Relaxed point defects in LiSbO3 (R-3)

Each is one defect in a periodic cell, named by the atoms that it adds and removes. Nearby atoms may have rearranged, and its site needn't be the most stable one. Unless it was free, the lattice is the bulk crystal's, which may come from another functional.

Sb in place of one O atom (Li16O47Sb17, charge +5), loosely relaxed in r2SCAN:
80
Lattice="-5.2109 -9.0255 0 -10.4217 0 0 -5.2109 -3.0085 -9.6269" pbc="T T T"
Li -10.474 -8.805 -9.162
Li -15.563 -8.827 -9.148
Li -7.931 -4.453 -9.13
Li -13.003 -4.412 -9.095
O -7.134 -2.703 -8.464
O -17.476 -8.792 -8.432
O -9.463 -7.205 -8.392
O -11.998 -6.03 -8.411
O -9.744 -4.393 -8.378
O -9.398 -10.573 -8.251
O -14.764 -10.463 -8.285
O -12.369 -8.958 -8.348
O -14.736 -7.165 -8.311
O -14.906 -4.408 -8.343
O -12.178 -2.711 -8.342
O -6.778 -5.849 -8.248
Sb -5.435 -2.889 -7.626
Sb -13.011 -7.37 -7.389
Sb -18.117 -10.224 -7.324
Sb -7.779 -7.277 -7.339
Sb -10.459 -2.901 -7.321
Sb -10.388 -5.875 -7.24
Sb -13.153 -10.341 -7.144
Sb -15.579 -5.859 -7.073
O -11.334 -10.575 -6.313
O -8.477 -8.832 -6.199
O -16.653 -10.625 -6.105
O -13.718 -8.774 -6.098
O -16.617 -7.229 -6.105
O -11.428 -7.186 -6.144
O -8.754 -6.054 -6.142
O -13.863 -5.987 -6.127
O -11.112 -4.372 -6.137
O -5.65 -4.154 -6.052
O -8.851 -2.743 -6.119
Li -10.308 -8.626 -5.455
Li -15.669 -8.873 -5.326
Li -12.176 -5.645 -5.192
Li -8.001 -4.449 -5.203
Sb -14.019 -3.376 -4.854
Li -6.151 -2.057 -4.525
Li -13.146 -7.964 -4.296
Li -7.764 -7.62 -4.263
Li -10.299 -3.104 -4.295
O -4.185 -1.763 -3.696
O -11.987 -9.443 -3.585
O -9.747 -7.795 -3.557
O -12.371 -3.241 -3.565
O -6.828 -9.26 -3.492
O -14.938 -7.68 -3.52
O -6.882 -5.934 -3.522
O -9.397 -4.781 -3.517
O -4.088 -4.711 -3.482
O -7.215 -3.184 -3.518
O -9.53 -1.428 -3.486
O -12.114 -5.997 -3.393
Sb -10.348 -6.176 -2.517
Sb -5.232 -6.158 -2.505
Sb -2.546 -1.608 -2.456
Sb -7.885 -1.675 -2.435
Sb -15.627 -9.128 -2.296
Sb -10.5 -9.145 -2.289
Sb -7.799 -4.647 -2.276
Sb -12.928 -4.7 -2.1
O -8.789 -9.372 -1.387
O -13.915 -9.299 -1.292
O -11.143 -7.591 -1.334
O -5.9 -7.588 -1.286
O -8.771 -6.075 -1.315
O -14.061 -6.035 -1.282
O -11.193 -4.797 -1.265
O -6.06 -4.786 -1.323
O -8.522 -3.119 -1.255
O -3.234 -3.075 -1.291
O -11.396 -1.501 -1.283
O -6.215 -1.53 -1.319
Li -13.012 -7.685 -0.682
Li -7.791 -7.619 -0.559
Li -5.221 -3.109 -0.587
Li -10.352 -3.082 -0.468

Sb in place of one O atom (Li16O47Sb17, charge +7), loosely relaxed in r2SCAN:
80
Lattice="-5.2109 -9.0255 0 -10.4217 0 0 -5.2109 -3.0085 -9.6269" pbc="T T T"
Li -15.477 -8.997 -9.219
Li -10.616 -8.923 -9.211
Li -13.071 -4.685 -9.222
Li -7.975 -4.566 -8.738
O -17.49 -8.882 -8.482
O -12.134 -2.995 -8.466
O -9.595 -10.744 -8.427
O -12.487 -9.187 -8.361
O -7.21 -2.874 -8.398
O -14.774 -7.28 -8.34
O -11.999 -6.239 -8.339
O -6.77 -5.97 -8.28
O -9.765 -4.741 -8.293
O -14.891 -10.657 -8.185
O -9.519 -7.506 -8.211
O -14.846 -4.504 -8.218
Sb -18.237 -10.472 -7.799
Sb -5.521 -3.065 -7.536
Sb -13.071 -7.576 -7.389
Sb -7.768 -7.362 -7.399
Sb -10.475 -3.202 -7.348
Sb -13.224 -10.542 -7.077
Sb -10.477 -6.158 -7.04
Sb -15.583 -5.993 -7.048
O -16.966 -10.875 -6.21
O -11.408 -10.788 -6.227
O -8.632 -9.472 -6.181
O -13.743 -8.963 -6.084
O -11.526 -7.48 -6.078
O -16.689 -7.424 -6.125
O -13.945 -6.302 -6.062
O -8.74 -6.281 -6.058
O -11.201 -4.549 -6.113
O -5.849 -4.392 -6.081
O -8.967 -2.934 -6.064
Li -10.846 -9.118 -5.354
Li -15.306 -8.481 -5.177
Li -12.824 -5.061 -5.163
Li -7.874 -4.469 -5.197
Sb -7.68 -10.332 -4.718
Li -12.912 -7.568 -4.373
Li -7.953 -7.064 -4.312
Li -5.459 -3.369 -4.326
Li -10.023 -3.031 -4.247
O -11.924 -9.153 -3.575
O -7.155 -3.094 -3.553
O -14.863 -7.573 -3.498
O -9.663 -7.574 -3.504
O -12.112 -5.818 -3.512
O -6.851 -5.749 -3.532
O -9.315 -4.657 -3.547
O -4.134 -4.592 -3.499
O -12.304 -2.773 -3.487
O -4.025 -1.359 -3.468
O -9.494 -1.29 -3.496
O -6.884 -9.128 -3.438
Sb -10.37 -5.962 -2.557
Sb -7.727 -1.516 -2.567
Sb -5.199 -6.01 -2.533
Sb -10.408 -8.934 -2.288
Sb -15.474 -9.002 -2.239
Sb -13.032 -4.569 -2.245
Sb -7.776 -4.497 -2.234
Sb -2.553 -1.487 -1.936
O -5.915 -7.492 -1.355
O -11.281 -4.564 -1.408
O -6.073 -1.417 -1.421
O -13.776 -9.195 -1.313
Li -12.973 -7.504 -1.283
O -11.11 -7.38 -1.33
O -14.03 -5.941 -1.296
O -8.832 -5.859 -1.277
O -6.07 -4.725 -1.265
O -8.428 -2.898 -1.285
O -8.788 -9.114 -1.133
O -3.263 -3.061 -1.114
O -11.246 -1.31 -1.135
Li -7.761 -7.391 -0.496
Li -10.271 -3.102 -0.474
Li -5.33 -3.018 -0.446

Sb in place of one O atom (Li16O47Sb17, charge -1), loosely relaxed in r2SCAN:
80
Lattice="-5.2109 -9.0255 0 -10.4217 0 0 -5.2109 -3.0085 -9.6269" pbc="T T T"
Li -15.561 -9.035 -9.088
Li -10.287 -9.044 -9.1
Li -12.923 -4.453 -9.043
Li -7.648 -4.475 -9.049
O -14.911 -4.683 -8.493
O -14.442 -10.607 -8.405
O -9.282 -10.575 -8.431
O -14.647 -7.396 -8.38
O -9.442 -7.357 -8.384
O -6.741 -6.187 -8.438
O -11.932 -6.098 -8.392
O -9.591 -4.538 -8.429
O -11.943 -2.798 -8.406
O -6.777 -2.786 -8.357
O -17.435 -9.089 -8.32
O -12.179 -9.049 -8.345
Sb -12.941 -7.513 -7.409
Sb -7.724 -7.515 -7.38
Sb -10.273 -2.963 -7.414
Sb -5.066 -3.018 -7.415
Sb -15.567 -6.036 -7.188
Sb -10.277 -5.978 -7.234
Sb -18.107 -10.503 -7.066
Sb -12.891 -10.505 -7.126
O -6.003 -4.573 -6.252
O -16.216 -10.609 -6.204
O -16.535 -7.433 -6.193
O -13.882 -6.299 -6.152
O -8.612 -6.151 -6.202
O -10.892 -4.446 -6.179
O -8.663 -2.917 -6.207
O -11.258 -10.605 -6.107
O -13.61 -8.939 -6.142
O -8.457 -8.827 -6.123
O -11.367 -7.245 -6.142
Li -15.507 -8.988 -5.443
Li -10.33 -8.91 -5.406
Li -7.746 -4.564 -5.442
Sb -13.765 -3.309 -5.4
Li -12.303 -5.465 -5.331
Li -7.927 -7.561 -4.352
Li -10.439 -2.949 -4.367
Li -5.674 -2.517 -4.406
Li -13.239 -7.715 -4.311
O -6.962 -9.151 -3.463
O -15.058 -7.594 -3.498
O -9.844 -7.57 -3.488
O -12.235 -5.863 -3.46
O -7.021 -5.834 -3.524
O -9.541 -4.622 -3.502
O -7.266 -3.022 -3.511
O -9.641 -1.313 -3.49
O -12.162 -9.139 -3.45
O -4.3 -4.646 -3.404
O -4.458 -1.274 -3.414
O -12.298 -3.043 -3.312
Sb -10.515 -6.007 -2.49
Sb -5.328 -6.024 -2.493
Sb -7.962 -1.493 -2.46
Sb -2.744 -1.49 -2.432
Sb -15.774 -9.025 -2.279
Sb -7.925 -4.503 -2.323
Sb -10.559 -8.995 -2.225
Sb -13.127 -4.53 -2.202
O -14.068 -9.178 -1.287
O -8.833 -9.158 -1.252
O -6.049 -7.452 -1.307
O -11.233 -7.429 -1.265
O -8.901 -5.905 -1.311
O -11.409 -4.708 -1.255
O -6.236 -4.663 -1.321
O -8.644 -2.971 -1.309
O -3.449 -2.955 -1.263
O -6.363 -1.383 -1.251
O -14.145 -5.93 -1.239
O -11.557 -1.349 -1.229
Li -5.367 -3.01 -0.561
Li -7.921 -7.511 -0.48
Li -10.497 -2.966 -0.48
Li -13.144 -7.519 -0.395

Sb in place of one O atom (Li16O47Sb17, charge -3), loosely relaxed in r2SCAN:
80
Lattice="-5.2109 -9.0255 0 -10.4217 0 0 -5.2109 -3.0085 -9.6269" pbc="T T T"
Li -7.791 -4.531 -9.466
Li -15.577 -9.031 -9.091
Li -10.306 -9.043 -9.095
Li -12.927 -4.487 -9.047
O -14.905 -4.733 -8.484
O -14.445 -10.634 -8.413
O -9.268 -10.537 -8.441
O -9.455 -7.364 -8.351
O -6.752 -6.196 -8.413
O -9.634 -4.56 -8.438
O -11.96 -2.821 -8.382
O -6.779 -2.789 -8.374
O -17.426 -9.089 -8.29
O -12.172 -9.032 -8.296
O -14.649 -7.43 -8.31
O -11.971 -6.114 -8.327
Sb -7.729 -7.521 -7.356
Sb -10.282 -2.975 -7.403
Sb -5.062 -3.022 -7.422
Sb -12.954 -7.529 -7.32
Sb -15.576 -6.047 -7.164
Sb -10.3 -5.991 -7.215
Sb -18.126 -10.512 -7.058
Sb -12.899 -10.52 -7.135
O -16.217 -10.609 -6.208
O -16.555 -7.424 -6.156
O -8.623 -6.151 -6.183
O -5.995 -4.582 -6.22
O -10.886 -4.455 -6.16
O -8.666 -2.941 -6.212
O -11.285 -10.629 -6.103
O -13.627 -8.981 -6.112
O -8.474 -8.834 -6.111
O -11.367 -7.243 -6.08
O -13.896 -6.301 -6.091
Li -7.752 -4.564 -5.448
Li -15.636 -9.004 -5.251
Li -10.308 -9.025 -5.261
Sb -13.737 -3.328 -5.326
Li -12.226 -5.449 -5.176
Li -5.725 -2.548 -4.417
Li -7.874 -7.396 -4.316
Li -10.365 -3.026 -4.294
Li -13.212 -7.591 -4.163
O -6.772 -8.788 -3.556
O -4.831 -1.154 -3.557
O -6.952 -5.754 -3.485
O -9.473 -4.653 -3.476
O -12.075 -3.47 -3.499
O -7.299 -2.97 -3.482
O -9.646 -1.27 -3.464
O -14.931 -7.505 -3.373
O -9.812 -7.53 -3.44
O -4.245 -4.641 -3.381
O -12.3 -8.98 -3.296
O -12.226 -6.034 -3.334
Sb -2.76 -1.447 -2.859
Sb -10.475 -6.006 -2.429
Sb -5.271 -5.968 -2.429
Sb -7.993 -1.441 -2.415
Sb -7.887 -4.463 -2.276
Sb -15.783 -8.954 -2.233
Sb -10.589 -8.973 -2.194
Sb -13.047 -4.515 -2.177
O -8.846 -9.198 -1.345
O -8.833 -5.886 -1.269
O -6.188 -4.58 -1.287
O -8.657 -2.951 -1.277
O -3.358 -2.959 -1.295
O -11.553 -1.311 -1.316
O -14.103 -9.178 -1.192
O -11.157 -7.411 -1.154
O -6.015 -7.359 -1.218
O -14.109 -5.871 -1.173
O -11.335 -4.718 -1.182
O -6.393 -1.37 -1.201
Li -5.217 -2.929 -0.626
Li -7.947 -7.586 -0.542
Li -10.535 -2.843 -0.502
Li -13.16 -7.498 -0.401

Sb in place of one O atom (Li16O47Sb17, charge +2, atomic moments summing to 0.8 μB), loosely relaxed in r2SCAN:
80
Lattice="-5.2109 -9.0255 0 -10.4217 0 0 -5.2109 -3.0085 -9.6269" pbc="T T T"
Li -10.519 -8.857 -9.222
Li -12.968 -4.64 -9.215
Li -15.572 -8.954 -9.113
O -9.619 -10.64 -8.958
Li -7.838 -4.502 -8.723
O -11.94 -2.898 -8.55
O -17.532 -8.899 -8.446
O -14.899 -4.62 -8.388
O -12.324 -9.079 -8.318
O -14.717 -7.327 -8.317
O -11.948 -6.141 -8.347
O -6.984 -2.814 -8.305
O -14.643 -10.559 -8.21
O -9.507 -7.397 -8.168
O -6.816 -6.076 -8.23
O -9.696 -4.541 -8.237
Sb -18.403 -10.562 -7.911
Sb -5.219 -2.967 -7.491
Sb -12.998 -7.495 -7.364
Sb -10.407 -2.958 -7.278
Sb -7.777 -7.476 -7.221
Sb -15.592 -5.977 -7.091
Sb -10.395 -5.979 -7.059
Sb -13.009 -10.493 -7.042
O -11.258 -10.63 -6.135
O -13.636 -8.903 -6.064
O -16.565 -7.385 -6.085
O -11.455 -7.306 -6.062
O -13.892 -6.187 -6.127
O -11.167 -4.395 -6.093
O -5.819 -4.388 -6.106
O -8.782 -2.897 -6.074
O -16.366 -10.635 -5.952
O -8.695 -6.114 -6.047
O -8.456 -8.784 -5.829
Li -15.442 -8.893 -5.403
Li -10.56 -8.877 -5.308
Li -7.752 -4.495 -5.305
Sb -18.225 -10.599 -5.105
Li -12.773 -5.021 -5.139
Li -13.029 -7.661 -4.376
Li -5.409 -3.228 -4.352
Li -8.002 -7.375 -4.307
Li -10.181 -3.047 -4.344
O -14.955 -7.659 -3.583
O -6.953 -5.816 -3.581
O -6.961 -9.384 -3.506
O -12.005 -9.181 -3.512
O -9.759 -7.615 -3.45
O -12.175 -5.868 -3.474
O -9.447 -4.669 -3.483
O -4.204 -4.641 -3.517
O -7.161 -3.13 -3.537
O -9.539 -1.388 -3.534
O -12.33 -3.023 -3.266
O -4.26 -1.393 -3.307
Sb -5.259 -6.072 -2.615
Sb -7.817 -1.562 -2.558
Sb -10.459 -6.031 -2.488
Sb -15.648 -9.094 -2.346
Sb -7.845 -4.56 -2.275
Sb -10.46 -9.037 -2.221
Sb -13.077 -4.559 -2.217
Sb -2.663 -1.563 -2.099
O -6.07 -7.541 -1.515
O -13.937 -9.25 -1.384
O -14.112 -5.979 -1.354
O -11.2 -7.471 -1.293
O -8.856 -5.934 -1.278
O -6.124 -4.769 -1.328
O -11.355 -4.722 -1.268
O -8.506 -2.978 -1.303
O -6.249 -1.448 -1.31
Li -13.122 -7.574 -1.17
O -11.384 -1.357 -1.167
O -8.797 -9.172 -1.115
O -3.379 -3.076 -1.09
Li -5.335 -3.058 -0.476
Li -7.814 -7.497 -0.434
Li -10.353 -3.039 -0.444

Sb in place of one O atom (Li16O47Sb17, charge +4, atomic moments summing to 0.7 μB), loosely relaxed in r2SCAN:
80
Lattice="-5.2109 -9.0255 0 -10.4217 0 0 -5.2109 -3.0085 -9.6269" pbc="T T T"
Li -15.637 -8.838 -9.065
Li -10.422 -8.792 -9.148
Li -12.954 -4.372 -9.072
Li -7.882 -4.436 -9.103
O -7.078 -2.692 -8.454
O -9.413 -10.473 -8.438
O -12.323 -8.925 -8.355
O -9.441 -7.174 -8.392
O -11.97 -5.996 -8.422
O -14.877 -4.379 -8.366
O -9.725 -4.338 -8.396
O -14.698 -10.436 -8.326
O -17.508 -8.878 -8.301
O -14.709 -7.151 -8.32
O -6.747 -5.875 -8.284
O -12.166 -2.68 -8.321
Sb -5.342 -2.8 -7.665
Sb -12.978 -7.343 -7.399
Sb -7.755 -7.29 -7.324
Sb -10.349 -5.823 -7.256
Sb -10.447 -2.833 -7.342
Sb -13.104 -10.321 -7.16
Sb -18.228 -10.296 -7.133
Sb -15.558 -5.822 -7.103
O -11.285 -10.518 -6.321
O -11.393 -7.138 -6.159
O -8.702 -5.974 -6.183
O -16.54 -10.559 -6.099
O -13.675 -8.75 -6.108
O -8.485 -8.713 -6.101
O -16.575 -7.174 -6.106
O -13.839 -5.967 -6.146
O -11.073 -4.33 -6.144
O -5.591 -4.092 -6.077
O -8.807 -2.717 -6.148
Li -15.645 -8.854 -5.38
Li -10.33 -8.612 -5.448
Li -12.124 -5.624 -5.187
Li -7.989 -4.396 -5.24
Sb -13.986 -3.457 -4.904
Li -6.126 -2.107 -4.544
Li -13.156 -7.946 -4.265
Li -7.809 -7.672 -4.282
Li -10.343 -3.105 -4.333
O -4.179 -1.82 -3.733
O -12 -9.475 -3.592
O -6.851 -9.298 -3.5
O -9.788 -7.805 -3.546
O -14.959 -7.705 -3.523
O -6.913 -5.968 -3.525
O -9.447 -4.806 -3.503
O -4.129 -4.747 -3.451
O -12.351 -3.283 -3.52
O -7.244 -3.212 -3.537
O -9.55 -1.458 -3.493
O -12.145 -6.029 -3.385
Sb -10.387 -6.199 -2.485
Sb -5.259 -6.183 -2.501
Sb -2.572 -1.652 -2.472
Sb -7.907 -1.702 -2.445
Sb -15.652 -9.157 -2.308
Sb -10.529 -9.165 -2.286
Sb -7.829 -4.68 -2.293
Sb -12.975 -4.727 -2.093
O -8.809 -9.397 -1.411
O -13.931 -9.317 -1.309
O -11.176 -7.626 -1.317
O -5.947 -7.623 -1.311
O -14.097 -6.06 -1.258
O -8.795 -6.098 -1.313
O -6.098 -4.808 -1.329
O -8.548 -3.149 -1.273
O -3.27 -3.096 -1.286
O -6.234 -1.566 -1.329
O -11.424 -1.523 -1.286
O -11.248 -4.845 -1.226
Li -7.833 -7.65 -0.558
Li -5.24 -3.142 -0.594
Li -13.061 -7.688 -0.492
Li -10.388 -3.118 -0.475

Sb in place of one O atom (Li16O47Sb17, charge +6, atomic moments summing to 0.7 μB), loosely relaxed in r2SCAN:
80
Lattice="-5.2109 -9.0255 0 -10.4217 0 0 -5.2109 -3.0085 -9.6269" pbc="T T T"
Li -15.461 -8.935 -9.227
Li -10.561 -8.868 -9.188
Li -13.037 -4.64 -9.217
Li -7.929 -4.529 -8.748
O -17.453 -8.799 -8.542
O -12.101 -2.935 -8.454
O -9.498 -10.697 -8.39
O -7.124 -2.829 -8.377
O -12.427 -9.127 -8.35
O -14.754 -7.253 -8.337
O -11.983 -6.176 -8.333
O -9.736 -4.663 -8.273
O -14.798 -10.617 -8.214
O -9.503 -7.418 -8.214
O -6.783 -5.95 -8.229
O -14.838 -4.484 -8.239
Sb -18.135 -10.377 -7.786
Sb -5.435 -3.014 -7.509
Sb -13.047 -7.524 -7.384
Sb -7.77 -7.366 -7.332
Sb -10.433 -3.116 -7.331
Sb -13.151 -10.499 -7.076
Sb -10.452 -6.08 -7.039
Sb -15.576 -5.961 -7.047
O -8.456 -9.216 -6.254
O -16.781 -10.705 -6.242
O -11.33 -10.716 -6.214
O -13.71 -8.928 -6.082
O -16.65 -7.374 -6.102
O -11.508 -7.4 -6.07
O -13.922 -6.248 -6.077
O -11.173 -4.465 -6.091
O -5.792 -4.341 -6.064
O -8.898 -2.894 -6.067
O -8.738 -6.236 -6.023
Li -10.842 -9.014 -5.308
Li -15.404 -8.644 -5.261
Li -7.864 -4.495 -5.196
Li -12.788 -5.064 -5.149
Sb -13.059 -1.567 -4.83
Li -12.99 -7.596 -4.373
Li -7.943 -7.184 -4.29
Li -5.443 -3.357 -4.285
Li -10.051 -3.079 -4.272
O -11.961 -9.17 -3.553
O -14.951 -7.63 -3.564
O -6.974 -9.349 -3.543
O -9.695 -7.618 -3.497
O -12.142 -5.862 -3.495
O -6.892 -5.781 -3.539
O -9.352 -4.679 -3.527
O -4.166 -4.639 -3.488
O -7.16 -3.117 -3.537
O -9.52 -1.35 -3.531
O -12.356 -2.916 -3.414
O -4.133 -1.411 -3.413
Sb -5.231 -6.058 -2.552
Sb -7.767 -1.543 -2.562
Sb -10.399 -6.003 -2.546
Sb -15.549 -9.063 -2.307
Sb -10.432 -8.982 -2.264
Sb -13.055 -4.592 -2.228
Sb -7.799 -4.528 -2.232
Sb -2.597 -1.532 -1.986
O -13.856 -9.219 -1.354
O -5.978 -7.55 -1.417
O -11.302 -4.624 -1.378
O -6.146 -1.426 -1.372
Li -13.01 -7.557 -1.251
O -11.134 -7.422 -1.315
O -14.065 -5.995 -1.306
O -8.847 -5.898 -1.274
O -6.089 -4.763 -1.272
O -8.461 -2.931 -1.283
O -11.298 -1.351 -1.172
O -8.791 -9.154 -1.138
O -3.298 -3.083 -1.102
Li -7.786 -7.431 -0.491
Li -10.306 -3.105 -0.484
Li -5.318 -3.04 -0.447

Sb in place of one O atom (Li16O47Sb17, charge -2, atomic moments summing to 0.8 μB), loosely relaxed in r2SCAN:
80
Lattice="-5.2109 -9.0255 0 -10.4217 0 0 -5.2109 -3.0085 -9.6269" pbc="T T T"
Li -7.784 -4.517 -9.401
Li -15.578 -9.004 -9.083
Li -10.308 -9.032 -9.087
Li -12.932 -4.473 -9.053
O -14.45 -10.62 -8.426
O -9.282 -10.556 -8.397
O -9.45 -7.33 -8.376
O -6.746 -6.155 -8.416
O -14.892 -4.656 -8.426
O -9.639 -4.53 -8.438
O -11.982 -2.802 -8.368
O -6.772 -2.768 -8.352
O -17.442 -9.061 -8.303
O -12.182 -9.013 -8.305
O -14.659 -7.376 -8.325
O -11.968 -6.093 -8.343
Sb -7.734 -7.488 -7.367
Sb -10.289 -2.95 -7.406
Sb -5.08 -2.992 -7.361
Sb -12.962 -7.5 -7.34
Sb -15.58 -6.013 -7.15
Sb -10.302 -5.968 -7.225
Sb -18.109 -10.467 -7.053
Sb -12.913 -10.49 -7.14
O -16.213 -10.569 -6.224
O -16.562 -7.399 -6.158
O -8.63 -6.127 -6.195
O -6.003 -4.544 -6.203
O -10.899 -4.433 -6.16
O -8.676 -2.909 -6.209
O -11.294 -10.598 -6.093
O -13.64 -8.947 -6.127
O -8.483 -8.808 -6.122
O -11.372 -7.223 -6.094
O -13.893 -6.263 -6.099
Li -7.77 -4.541 -5.436
Li -15.569 -8.978 -5.304
Li -10.328 -8.945 -5.277
Sb -13.694 -3.277 -5.309
Li -12.222 -5.484 -5.207
Li -5.755 -2.53 -4.425
Li -7.879 -7.458 -4.323
Li -10.337 -3.029 -4.282
Li -13.217 -7.612 -4.16
O -6.841 -8.975 -3.567
O -4.735 -1.177 -3.554
O -6.959 -5.787 -3.493
O -9.476 -4.662 -3.466
O -7.291 -2.993 -3.482
O -9.633 -1.294 -3.474
O -14.992 -7.555 -3.431
O -9.809 -7.548 -3.448
O -12.2 -5.981 -3.36
O -4.213 -4.674 -3.39
O -12.263 -9.026 -3.334
O -12.026 -3.334 -3.306
Sb -2.758 -1.539 -2.8
Sb -5.274 -5.999 -2.453
Sb -10.46 -6.024 -2.421
Sb -7.983 -1.46 -2.42
Sb -15.793 -9 -2.259
Sb -7.882 -4.486 -2.276
Sb -10.569 -8.994 -2.205
Sb -13.045 -4.552 -2.149
O -8.812 -9.243 -1.369
O -6.035 -7.41 -1.266
O -8.827 -5.903 -1.263
O -6.175 -4.614 -1.298
O -8.644 -2.964 -1.274
O -3.39 -2.96 -1.322
O -11.592 -1.356 -1.344
O -14.112 -9.193 -1.214
O -11.155 -7.443 -1.173
O -14.116 -5.923 -1.183
O -6.379 -1.383 -1.214
O -11.348 -4.777 -1.141
Li -5.257 -2.957 -0.607
Li -7.933 -7.6 -0.541
Li -10.526 -2.902 -0.495
Li -13.169 -7.54 -0.377

Sb in place of one Li atom (Li15O48Sb17, charge +4), loosely relaxed in r2SCAN:
80
Lattice="-5.2109 -9.0255 0 -10.4217 0 0 -5.2109 -3.0085 -9.6269" pbc="T T T"
Li -15.628 -9.022 -9.117
Li -10.439 -8.94 -9.078
Li -7.872 -4.573 -9.079
Li -12.937 -4.53 -9.078
O -14.644 -10.646 -8.303
O -9.376 -10.605 -8.314
O -17.525 -9.065 -8.302
O -14.714 -7.358 -8.304
O -9.498 -7.33 -8.341
O -12.016 -6.152 -8.342
O -14.912 -4.621 -8.31
O -9.737 -4.562 -8.341
O -6.964 -2.818 -8.314
O -12.27 -9.133 -8.243
O -6.79 -6.061 -8.242
O -12.19 -2.849 -8.246
Sb -5.207 -3.006 -7.56
Sb -13.003 -7.529 -7.327
Sb -7.812 -7.501 -7.326
Sb -10.435 -3.018 -7.327
Sb -18.198 -10.479 -7.067
Sb -13.083 -10.52 -7.066
Sb -15.603 -6.072 -7.066
Sb -10.418 -6.016 -7.129
O -16.53 -10.724 -6.071
O -13.707 -8.955 -6.072
O -8.522 -8.959 -6.091
O -16.648 -7.395 -6.071
O -11.437 -7.362 -6.103
O -13.913 -6.188 -6.089
O -8.742 -6.226 -6.102
O -11.072 -4.46 -6.103
O -8.816 -2.902 -6.092
O -11.246 -10.803 -6.03
O -5.859 -4.341 -6.03
O -14.15 -2.903 -6.031
Li -15.63 -9.025 -5.311
Li -10.366 -8.742 -5.302
Li -12.793 -4.709 -5.291
Li -8.092 -4.607 -5.3
Sb -5.206 -3.01 -4.576
Li -13.053 -7.536 -4.333
Li -7.792 -7.539 -4.331
Li -10.416 -2.981 -4.328
O -4.309 -4.491 -3.58
O -6.94 -3.048 -3.585
O -4.374 -1.492 -3.58
O -12.003 -9.174 -3.546
O -6.816 -9.159 -3.518
O -14.938 -7.57 -3.516
O -9.749 -7.629 -3.541
O -12.15 -5.793 -3.541
O -6.896 -5.814 -3.544
O -9.36 -4.633 -3.539
O -12.358 -3.072 -3.545
O -9.502 -1.329 -3.517
Sb -10.421 -6.02 -2.567
Sb -5.24 -6.056 -2.508
Sb -7.827 -1.463 -2.51
Sb -2.555 -1.516 -2.509
Sb -15.631 -9.027 -2.297
Sb -10.478 -8.992 -2.267
Sb -7.815 -4.584 -2.265
Sb -12.962 -4.483 -2.263
O -8.75 -9.234 -1.403
O -14.037 -5.858 -1.401
O -8.471 -2.968 -1.404
O -13.93 -9.191 -1.293
O -5.92 -7.476 -1.293
O -11.163 -7.428 -1.327
O -8.829 -5.96 -1.327
O -11.265 -4.674 -1.324
O -6.098 -4.693 -1.319
O -3.304 -2.941 -1.317
O -11.407 -1.394 -1.293
O -6.219 -1.4 -1.321
Li -13.034 -7.502 -0.509
Li -7.831 -7.546 -0.509
Li -10.39 -3.016 -0.506
Li -5.206 -3.009 -0.467

Sb in place of one Li atom (Li15O48Sb17, charge +3, atomic moments summing to 0.9 μB), loosely relaxed in r2SCAN:
80
Lattice="-5.2109 -9.0255 0 -10.4217 0 0 -5.2109 -3.0085 -9.6269" pbc="T T T"
Li -15.628 -9.023 -9.12
Li -10.434 -8.947 -9.083
Li -7.867 -4.565 -9.084
Li -12.947 -4.532 -9.083
O -9.375 -10.606 -8.362
O -14.915 -4.622 -8.361
O -6.964 -2.817 -8.361
O -14.642 -10.641 -8.314
O -17.521 -9.068 -8.313
O -12.29 -9.112 -8.281
O -14.72 -7.361 -8.315
O -9.505 -7.333 -8.336
O -12.014 -6.146 -8.335
O -6.799 -6.09 -8.28
O -9.732 -4.567 -8.335
O -12.162 -2.845 -8.283
Sb -5.207 -3.007 -7.579
Sb -13.012 -7.527 -7.333
Sb -7.812 -7.508 -7.332
Sb -10.428 -3.013 -7.332
Sb -18.206 -10.494 -7.095
Sb -13.066 -10.521 -7.094
Sb -15.61 -6.057 -7.094
Sb -10.417 -6.016 -7.123
O -11.264 -10.772 -6.125
O -16.533 -10.721 -6.09
O -13.707 -8.96 -6.088
O -8.519 -8.965 -6.109
O -16.644 -7.393 -6.089
O -11.436 -7.37 -6.106
O -13.919 -6.187 -6.108
O -8.735 -6.222 -6.105
O -11.079 -4.457 -6.106
O -5.875 -4.372 -6.124
O -14.114 -2.904 -6.125
O -8.813 -2.898 -6.11
Li -15.63 -9.025 -5.318
Li -10.354 -8.748 -5.293
Li -12.807 -4.714 -5.285
Li -8.089 -4.595 -5.291
Sb -5.206 -3.01 -4.54
Li -13.052 -7.552 -4.32
Li -7.777 -7.53 -4.319
Li -10.43 -2.974 -4.319
O -12.003 -9.182 -3.522
O -6.81 -9.148 -3.496
O -14.932 -7.579 -3.496
O -9.742 -7.615 -3.526
O -12.142 -5.805 -3.526
O -6.889 -5.81 -3.521
O -9.375 -4.634 -3.525
O -4.233 -4.606 -3.544
O -12.366 -3.067 -3.523
O -7.078 -3.057 -3.545
O -4.312 -1.365 -3.546
O -9.514 -1.331 -3.498
Sb -10.42 -6.019 -2.553
Sb -5.225 -6.056 -2.484
Sb -7.839 -1.473 -2.485
Sb -2.562 -1.504 -2.486
Sb -15.627 -9.03 -2.284
Sb -10.455 -8.997 -2.256
Sb -7.822 -4.562 -2.253
Sb -12.98 -4.497 -2.253
O -13.93 -9.188 -1.277
O -8.737 -9.218 -1.342
O -5.919 -7.478 -1.28
O -11.155 -7.433 -1.315
O -8.829 -5.951 -1.314
O -14.029 -5.876 -1.341
O -11.275 -4.676 -1.313
O -6.095 -4.682 -1.311
O -8.489 -2.965 -1.341
O -3.319 -2.943 -1.312
O -11.407 -1.395 -1.279
O -6.211 -1.407 -1.313
Li -13.031 -7.504 -0.501
Li -7.829 -7.542 -0.502
Li -10.395 -3.016 -0.5
Li -5.209 -3.01 -0.464
